Computed properties of Zr12Mn2CuAu (Cmmm)

This crystal was derived from Zr6MnAu (I4/mmm; itself a constructed crystal) by rearranging the Mn and Au atoms into a pattern of space group Cmmm, then replacing 50% of the Au by Cu in an ordered pattern.

How was it computed?
We optimised the atoms and lattice with plane-wave r2SCAN in VASP, keeping the symmetry. For comparison we relaxed it with PBEsol (VASP).

Computing times, on virtual CPUs of a shared Intel Xeon server
Method | k-points | One run
r2SCAN (VASP) | 5×5×5 | not given
r2SCAN (GPAW) | 5×5×5 | 53 min on 8 CPUs
PBEsol (VASP) | 5×5×5 | not given
One run is the wall time to compute the 16-atom cell from scratch, at fixed geometry with those k-points, plus any analysis of its bands, orbitals and charges, which differs between methods.

The properties listed below are for a state with no moment on Mn. The formation energy's elemental references include antiferromagnetic fcc Mn. The density of states is a broadened average over interpolated bands, and can be 20% or more from the value at the Fermi level itself.

Where are the atoms?
The crystal is orthorhombic (Cmmm). Its primitive cell in POSCAR format:
Zr12Mn2CuAu
1.0
4.6323 -4.6323 0
4.6721 4.6721 0
2.3361 2.3361 7.4819
Mn Cu Au Zr
2 1 1 12
Direct
0 0 0
0.5 0 0
0 0.5 0
0.5 0.5 0
0 0.7477 0.5047
0.5 0.7498 0.5005
0 0.2523 0.4953
0.5 0.2502 0.4995
0.754 0.6572 0.2148
0.246 0.6572 0.2148
0.754 0.128 0.2148
0.246 0.128 0.2148
0.754 0.872 0.7852
0.246 0.872 0.7852
0.754 0.3428 0.7852
0.246 0.3428 0.7852

What is known of its stability?
At 0 K, the machine-learned potential PET-OMat-S finds no imaginary vibration in a supercell of 64 atoms. Its r2SCAN energy of mixing from Zr6MnAu and Zr6MnCu in the Cmmm structure is +4 meV/atom.

What does the calculation predict?
Property | Method and value
Formation energy (eV/atom) | r2SCAN gives −0.052, PBEsol gives −0.112
Volume per atom (Å³) | r2SCAN gives 20.24, PBEsol gives 19.46
Density of states within 0.4 eV of E_F (states/eV per atom) | r2SCAN gives 0.98, PBEsol gives 1.04

It has no band gap in r2SCAN, and the states at the Fermi level are mainly Zr d.